Relaxed surfaces of LiMnTiO4 (P4322)

Miller indices refer to the conventional cell with roughly a = 5.8 Å, c = 8.7 Å. A slab's termination, or an adsorbate's site, needn't be the most stable one. Unless it was free, the lattice is the bulk crystal's, which may come from another functional.

A (001) slab with CO added as an adsorbate (1 C, 8 Li, 8 Mn, 33 O and 8 Ti atoms), relaxed in r2SCAN+U with the first 15 atoms held:
58
Lattice="8.2159 0 0 0 8.2159 0 0 0 23.4908" pbc="T T F"
Li 1.32 7.684 6.926
O 0.875 1.318 7.043
O 5.305 0.887 7.081
O 2.968 3.319 7.138
O 1.182 5.081 7.138
O 4.973 5.471 7.081
Mn 7.187 1.129 7.163
Mn 3.096 5.213 7.18
O 7.198 7.426 7.163
O 7.304 3.056 7.449
Ti 1.167 3.221 7.423
O 3.144 7.171 7.416
Ti 5.363 7.274 7.417
Li 4.15 2.115 8.074
Li 8.125 6.076 8.309
O 0.976 3.033 9.295
Ti 7.072 3.067 9.316
O 5.097 7.122 9.287
Ti 2.999 7.213 9.342
O 1.126 7.356 9.295
Mn 1.02 1.072 9.425
O 7.339 1.185 9.383
O 5.21 3.221 9.383
Mn 5.11 5.149 9.374
O 3.228 5.303 9.377
O 2.952 0.951 9.572
O 7.045 5.046 9.579
Li 6.264 0.008 10.5
Li 2.166 4.112 10.491
O 7.042 3.17 11.436
O 2.941 7.278 11.415
O 1.102 0.879 11.595
O 3.222 2.933 11.626
Mn 5.106 3.058 11.557
O 5.218 4.989 11.618
Ti 7.069 5.129 11.63
O 7.328 7.032 11.615
Mn 1.007 7.173 11.605
Ti 2.968 1.029 11.674
O 5.082 1.095 11.696
O 0.975 5.209 11.677
Li 0.06 1.963 12.844
Li 4.105 6.136 12.823
O 3.186 1.067 13.541
Ti 1.22 5.058 13.543
Ti 5.262 0.889 13.562
O 7.273 5.15 13.576
Mn 3.065 2.997 13.838
Mn 7.193 7.124 13.811
O 7.08 0.815 13.871
O 1.16 3.208 13.913
O 3.017 4.89 13.853
O 0.857 6.871 13.88
O 5.294 7.281 13.88
O 4.975 2.757 14.026
Li 6.331 3.862 14.522
C 7.633 2.828 16.067
O 0.049 2.264 16.806

A (001) slab with CO added as an adsorbate (1 C, 8 Li, 8 Mn, 33 O and 8 Ti atoms), relaxed in r2SCAN+U with the first 15 atoms held:
58
Lattice="8.2159 0 0 0 8.2159 0 0 0 23.4908" pbc="T T F"
Li 1.32 7.684 6.926
O 0.875 1.318 7.043
O 5.305 0.887 7.081
O 2.968 3.319 7.138
O 1.182 5.081 7.138
O 4.973 5.471 7.081
Mn 7.187 1.129 7.163
Mn 3.096 5.213 7.18
O 7.198 7.426 7.163
O 7.304 3.056 7.449
Ti 1.167 3.221 7.423
O 3.144 7.171 7.416
Ti 5.363 7.274 7.417
Li 4.15 2.115 8.074
Li 8.125 6.076 8.309
O 0.982 3.039 9.296
Ti 7.065 3.071 9.315
O 5.094 7.117 9.284
Ti 3.006 7.216 9.345
O 1.127 7.359 9.296
Mn 1.033 1.079 9.424
O 7.349 1.192 9.39
O 5.207 3.219 9.388
Mn 5.098 5.143 9.37
O 3.22 5.298 9.375
O 2.962 0.95 9.573
O 7.034 5.049 9.573
Li 6.257 0.002 10.464
Li 2.18 4.109 10.525
O 7.051 3.184 11.437
O 2.934 7.258 11.404
O 1.124 0.881 11.596
O 5.096 1.093 11.65
Mn 5.106 3.062 11.599
O 5.194 4.99 11.625
Ti 7.042 5.162 11.619
O 7.338 7.043 11.58
Mn 1.014 7.17 11.564
Ti 3.004 1.02 11.697
O 3.217 2.921 11.695
O 0.953 5.195 11.719
Li 8.082 1.903 12.582
Li 4.091 6.057 12.967
Ti 5.32 0.875 13.522
O 3.293 0.982 13.539
Ti 1.112 5.137 13.601
O 7.227 5.201 13.555
O 7.149 0.782 13.775
Mn 7.191 7.131 13.824
O 2.844 4.781 13.942
O 0.884 6.894 13.888
O 5.324 7.27 13.905
O 5.212 2.721 13.964
Mn 3.226 2.909 13.995
O 0.485 3.357 14.403
Li 6.737 3.609 14.513
C 1.453 2.64 15.007
O 1.29 1.966 15.983

A (001) slab with CO added as an adsorbate (1 C, 8 Li, 8 Mn, 33 O and 8 Ti atoms), relaxed in r2SCAN+U with the first 15 atoms held:
58
Lattice="8.2159 0 0 0 8.2159 0 0 0 23.4908" pbc="T T F"
Li 1.32 7.684 6.926
O 0.875 1.318 7.043
O 5.305 0.887 7.081
O 2.968 3.319 7.138
O 1.182 5.081 7.138
O 4.973 5.471 7.081
Mn 7.187 1.129 7.163
Mn 3.096 5.213 7.18
O 7.198 7.426 7.163
O 7.304 3.056 7.449
Ti 1.167 3.221 7.423
O 3.144 7.171 7.416
Ti 5.363 7.274 7.417
Li 4.15 2.115 8.074
Li 8.125 6.076 8.309
O 0.974 3.038 9.294
Ti 7.068 3.066 9.317
O 5.098 7.121 9.288
Ti 2.995 7.224 9.331
O 1.124 7.358 9.291
Mn 1.017 1.077 9.439
O 7.336 1.186 9.385
O 5.207 3.23 9.392
Mn 5.11 5.152 9.38
O 3.23 5.309 9.386
O 2.949 0.953 9.569
O 7.042 5.048 9.58
Li 6.257 0.015 10.521
Li 2.168 4.108 10.48
O 7.063 3.161 11.419
O 2.935 7.285 11.401
O 1.106 0.885 11.605
O 3.226 2.926 11.604
Mn 5.126 3.027 11.584
Ti 7.107 5.111 11.63
O 7.341 7.03 11.6
Mn 1.007 7.185 11.596
Ti 2.986 1.037 11.689
O 5.07 1.075 11.74
O 5.241 4.975 11.701
O 0.992 5.216 11.691
Li 4.009 6.252 12.634
Li 0.042 2 12.913
O 3.171 1.077 13.561
Ti 1.239 5.066 13.559
O 7.271 5.164 13.564
Ti 5.266 0.892 13.656
Mn 3.073 3.013 13.802
O 3.08 4.926 13.815
Mn 7.211 7.114 13.783
O 5.297 7.216 13.808
O 7.066 0.797 13.89
O 4.982 2.845 13.884
O 1.193 3.238 13.907
O 0.871 6.875 13.905
Li 5.4 4.709 13.983
C 4.782 0.681 15.981
O 4.488 0.464 17.043

A (001) slab with CO added as an adsorbate (1 C, 8 Li, 8 Mn, 33 O and 8 Ti atoms), relaxed in r2SCAN+U with the first 15 atoms held:
58
Lattice="8.2159 0 0 0 8.2159 0 0 0 23.4908" pbc="T T F"
Li 1.32 7.684 6.926
O 0.875 1.318 7.043
O 5.305 0.887 7.081
O 2.968 3.319 7.138
O 1.182 5.081 7.138
O 4.973 5.471 7.081
Mn 7.187 1.129 7.163
Mn 3.096 5.213 7.18
O 7.198 7.426 7.163
O 7.304 3.056 7.449
Ti 1.167 3.221 7.423
O 3.144 7.171 7.416
Ti 5.363 7.274 7.417
Li 4.15 2.115 8.074
Li 8.125 6.076 8.309
O 0.973 3.04 9.294
Ti 7.073 3.077 9.315
O 5.098 7.12 9.288
Ti 2.987 7.212 9.335
O 1.123 7.355 9.281
Mn 1.011 1.073 9.423
O 7.335 1.188 9.377
O 5.208 3.238 9.388
Mn 5.115 5.159 9.396
O 3.23 5.307 9.393
O 2.946 0.954 9.564
O 7.045 5.049 9.594
Li 6.27 0.003 10.494
Li 2.149 4.123 10.511
O 7.059 3.158 11.419
O 2.934 7.286 11.403
O 1.098 0.886 11.585
O 3.234 2.936 11.604
Mn 5.126 3.046 11.557
O 7.328 7.02 11.594
Mn 1.002 7.171 11.628
Ti 2.957 1.043 11.651
O 5.081 1.083 11.687
O 5.246 4.971 11.733
Ti 7.136 5.108 11.666
O 0.976 5.213 11.745
Li 4.007 6.263 12.673
Li 0.021 1.997 12.856
O 3.192 1.062 13.528
Ti 5.259 0.905 13.556
O 7.255 5.182 13.608
Ti 1.231 5.06 13.666
O 7.062 0.819 13.842
Mn 3.071 2.986 13.793
O 1.191 3.202 13.821
O 0.862 6.934 13.834
Mn 7.194 7.148 13.78
O 5.28 7.261 13.846
O 4.972 2.808 13.941
O 3.068 4.912 13.869
Li 5.412 4.668 14.011
C 0.998 5.235 16.03
O 0.893 5.454 17.128

A (001) slab with H2O added as an adsorbate (2 H, 8 Li, 8 Mn, 33 O and 8 Ti atoms), relaxed in r2SCAN+U with the first 15 atoms held:
59
Lattice="8.2159 0 0 0 8.2159 0 0 0 23.4908" pbc="T T F"
Li 1.32 7.684 6.926
O 0.875 1.318 7.043
O 5.305 0.887 7.081
O 2.968 3.319 7.138
O 1.182 5.081 7.138
O 4.973 5.471 7.081
Mn 7.187 1.129 7.163
Mn 3.096 5.213 7.18
O 7.198 7.426 7.163
O 7.304 3.056 7.449
Ti 1.167 3.221 7.423
O 3.144 7.171 7.416
Ti 5.363 7.274 7.417
Li 4.15 2.115 8.074
Li 8.125 6.076 8.309
O 0.976 3.035 9.294
Ti 7.072 3.07 9.317
O 5.097 7.122 9.286
Ti 2.997 7.215 9.34
O 1.126 7.355 9.295
Mn 1.019 1.072 9.429
O 7.339 1.186 9.383
O 5.208 3.223 9.382
Mn 5.11 5.151 9.374
O 3.228 5.304 9.379
O 2.951 0.949 9.575
O 7.044 5.046 9.579
Li 6.266 0.008 10.501
Li 2.164 4.11 10.488
O 7.041 3.168 11.427
O 2.939 7.274 11.417
O 1.101 0.876 11.598
O 3.224 2.931 11.627
Mn 5.108 3.055 11.556
O 5.214 4.988 11.626
Ti 7.068 5.121 11.64
O 7.324 7.025 11.614
Mn 1.003 7.17 11.608
Ti 2.966 1.024 11.685
O 5.084 1.092 11.704
O 0.973 5.206 11.682
Li 4.07 6.153 12.764
Li 0.052 1.976 12.869
O 3.192 1.061 13.544
Ti 1.199 5.042 13.549
Ti 5.28 0.92 13.572
O 7.27 5.148 13.582
O 7.086 0.804 13.842
Mn 3.062 2.995 13.832
Mn 7.207 7.123 13.811
O 1.173 3.199 13.884
O 3.008 4.899 13.875
O 0.861 6.869 13.878
O 5.285 7.284 13.922
O 4.982 2.764 14.014
Li 6.009 4.185 14.643
H 5.076 6.206 15.242
O 5.119 5.418 15.838
H 4.192 5.157 15.895

A (001) slab with H2O added as an adsorbate (2 H, 8 Li, 8 Mn, 33 O and 8 Ti atoms), relaxed in r2SCAN+U with the first 15 atoms held:
59
Lattice="8.2159 0 0 0 8.2159 0 0 0 23.4908" pbc="T T F"
Li 1.32 7.684 6.926
O 0.875 1.318 7.043
O 5.305 0.887 7.081
O 2.968 3.319 7.138
O 1.182 5.081 7.138
O 4.973 5.471 7.081
Mn 7.187 1.129 7.163
Mn 3.096 5.213 7.18
O 7.198 7.426 7.163
O 7.304 3.056 7.449
Ti 1.167 3.221 7.423
O 3.144 7.171 7.416
Ti 5.363 7.274 7.417
Li 4.15 2.115 8.074
Li 8.125 6.076 8.309
O 0.97 3.042 9.293
Ti 7.068 3.084 9.312
O 5.094 7.126 9.292
Ti 2.993 7.202 9.333
O 1.121 7.354 9.276
Mn 1.001 1.075 9.405
O 7.328 1.191 9.377
O 5.209 3.246 9.392
Mn 5.118 5.167 9.438
O 3.228 5.309 9.403
O 2.942 0.961 9.553
O 7.051 5.052 9.604
Li 6.256 0.008 10.498
Li 2.117 4.155 10.56
O 7.064 3.16 11.429
O 2.939 7.287 11.384
O 1.094 0.884 11.559
Ti 2.941 1.06 11.596
O 3.223 2.944 11.601
Mn 5.129 3.077 11.573
O 7.32 7.035 11.598
Mn 0.999 7.141 11.566
O 5.06 1.1 11.69
O 5.26 4.97 11.746
Ti 7.223 5.109 11.672
O 0.936 5.233 11.78
Li 8.17 2.007 12.744
Li 3.949 6.175 12.664
O 3.144 1.044 13.523
Ti 5.189 0.925 13.55
O 7.274 5.261 13.638
O 7.012 0.849 13.825
Mn 3.031 2.994 13.761
O 1.143 3.139 13.776
O 0.895 7.102 13.791
Mn 7.128 7.209 13.768
O 4.933 2.814 13.941
O 2.976 4.894 13.924
O 5.246 7.274 13.853
Ti 1.111 4.935 14.038
Li 5.48 4.644 14.083
H 1.434 7.815 14.162
O 0.838 5.125 15.851
H 1.53 5.447 16.431

A (001) slab with H2O added as an adsorbate (2 H, 8 Li, 8 Mn, 33 O and 8 Ti atoms), relaxed in r2SCAN+U with the first 15 atoms held:
59
Lattice="8.2159 0 0 0 8.2159 0 0 0 23.4908" pbc="T T F"
Li 1.32 7.684 6.926
O 0.875 1.318 7.043
O 5.305 0.887 7.081
O 2.968 3.319 7.138
O 1.182 5.081 7.138
O 4.973 5.471 7.081
Mn 7.187 1.129 7.163
Mn 3.096 5.213 7.18
O 7.198 7.426 7.163
O 7.304 3.056 7.449
Ti 1.167 3.221 7.423
O 3.144 7.171 7.416
Ti 5.363 7.274 7.417
Li 4.15 2.115 8.074
Li 8.125 6.076 8.309
O 0.977 3.034 9.294
Ti 7.071 3.073 9.316
O 5.096 7.122 9.287
Ti 2.999 7.21 9.342
O 1.125 7.354 9.296
Mn 1.017 1.072 9.419
O 7.339 1.186 9.384
O 5.211 3.221 9.386
Mn 5.114 5.149 9.378
O 3.23 5.304 9.379
O 2.949 0.952 9.571
O 7.047 5.043 9.583
Li 6.266 -0.001 10.492
Li 2.166 4.114 10.486
O 7.047 3.167 11.441
O 2.934 7.28 11.411
O 1.098 0.882 11.597
O 3.221 2.932 11.621
Mn 5.112 3.056 11.574
O 5.22 4.987 11.616
O 7.327 7.029 11.623
Mn 1 7.174 11.593
Ti 2.962 1.033 11.662
O 5.081 1.085 11.686
Ti 7.069 5.122 11.655
O 0.979 5.212 11.683
Li 0.032 1.976 12.823
Li 4.11 6.131 12.805
Ti 5.246 0.879 13.546
O 3.203 1.067 13.537
Ti 1.23 5.076 13.546
O 7.277 5.14 13.583
Mn 3.089 3.007 13.831
O 3.025 4.902 13.838
Mn 7.188 7.113 13.824
O 7.073 0.803 13.907
O 1.185 3.207 13.923
O 0.857 6.871 13.893
O 5.291 7.273 13.858
O 4.992 2.772 13.966
Li 6.284 3.911 14.676
H 0.125 2.995 15.275
H 7.28 1.961 15.502
O 7.493 2.872 15.763

A (001) slab with H2O added as an adsorbate (2 H, 8 Li, 8 Mn, 33 O and 8 Ti atoms), relaxed in r2SCAN+U with the first 15 atoms held:
59
Lattice="8.2159 0 0 0 8.2159 0 0 0 23.4908" pbc="T T F"
Li 1.32 7.684 6.926
O 0.875 1.318 7.043
O 5.305 0.887 7.081
O 2.968 3.319 7.138
O 1.182 5.081 7.138
O 4.973 5.471 7.081
Mn 7.187 1.129 7.163
Mn 3.096 5.213 7.18
O 7.198 7.426 7.163
O 7.304 3.056 7.449
Ti 1.167 3.221 7.423
O 3.144 7.171 7.416
Ti 5.363 7.274 7.417
Li 4.15 2.115 8.074
Li 8.125 6.076 8.309
O 0.976 3.035 9.294
Ti 7.071 3.07 9.317
O 5.097 7.122 9.286
Ti 2.996 7.214 9.339
O 1.126 7.355 9.293
Mn 1.019 1.072 9.428
O 7.339 1.186 9.384
O 5.208 3.224 9.383
Mn 5.11 5.151 9.374
O 3.228 5.304 9.379
O 2.951 0.949 9.573
O 7.044 5.047 9.581
Li 6.267 0.007 10.5
Li 2.164 4.109 10.488
O 7.04 3.17 11.428
O 2.941 7.274 11.417
O 1.103 0.875 11.595
O 3.224 2.933 11.628
Mn 5.107 3.057 11.557
O 5.215 4.992 11.63
Ti 7.067 5.123 11.639
O 7.325 7.025 11.614
Mn 1.006 7.171 11.61
Ti 2.97 1.024 11.682
O 5.085 1.094 11.701
O 0.974 5.206 11.685
Li 4.072 6.157 12.774
Li 0.051 1.976 12.86
O 3.194 1.06 13.54
Ti 1.192 5.04 13.549
Ti 5.283 0.924 13.569
O 7.274 5.148 13.585
O 7.09 0.808 13.836
Mn 3.059 2.992 13.831
Mn 7.208 7.127 13.809
O 1.171 3.196 13.876
O 3.004 4.897 13.889
O 0.863 6.871 13.875
O 5.29 7.292 13.922
O 4.98 2.768 14.01
Li 6.02 4.177 14.658
H 5.088 6.218 15.283
H 4.119 5.125 15.608
O 5.032 5.385 15.805

A (001) slab (8 Li, 8 Mn, 32 O and 8 Ti atoms), relaxed in r2SCAN+U with the first 15 atoms held:
56
Lattice="8.2159 0 0 0 8.2159 0 0 0 23.4908" pbc="T T F"
Li 1.32 7.684 6.926
O 0.875 1.318 7.043
O 5.305 0.887 7.081
O 2.968 3.319 7.138
O 1.182 5.081 7.138
O 4.973 5.471 7.081
Mn 7.187 1.129 7.163
Mn 3.096 5.213 7.18
O 7.198 7.426 7.163
O 7.304 3.056 7.449
Ti 1.167 3.221 7.423
O 3.144 7.171 7.416
Ti 5.363 7.274 7.417
Li 4.15 2.115 8.074
Li 8.125 6.076 8.309
O 0.975 3.037 9.294
Ti 7.071 3.074 9.316
O 5.098 7.12 9.288
Ti 2.993 7.217 9.334
O 1.123 7.356 9.292
Mn 1.015 1.074 9.431
O 7.337 1.187 9.38
O 5.207 3.231 9.387
Mn 5.113 5.154 9.382
O 3.23 5.307 9.386
O 2.947 0.951 9.569
O 7.042 5.047 9.583
Li 6.274 0.002 10.5
Li 2.166 4.109 10.488
O 7.055 3.162 11.419
O 2.934 7.281 11.405
O 1.1 0.882 11.604
O 3.229 2.925 11.609
Mn 5.121 3.038 11.561
O 7.337 7.021 11.602
Mn 1.004 7.175 11.607
Ti 2.965 1.036 11.677
O 5.085 1.075 11.699
O 5.233 4.973 11.701
Ti 7.102 5.11 11.654
O 0.99 5.208 11.703
Li 4.018 6.254 12.68
Li 0.041 1.999 12.917
O 3.198 1.056 13.543
Ti 5.277 0.895 13.569
Ti 1.251 5.057 13.572
O 7.258 5.16 13.577
Mn 3.078 2.987 13.823
O 3.086 4.904 13.833
Mn 7.206 7.12 13.806
O 5.293 7.248 13.846
O 7.077 0.797 13.858
O 4.984 2.799 13.938
O 1.198 3.224 13.901
O 0.87 6.864 13.897
Li 5.43 4.649 14.061
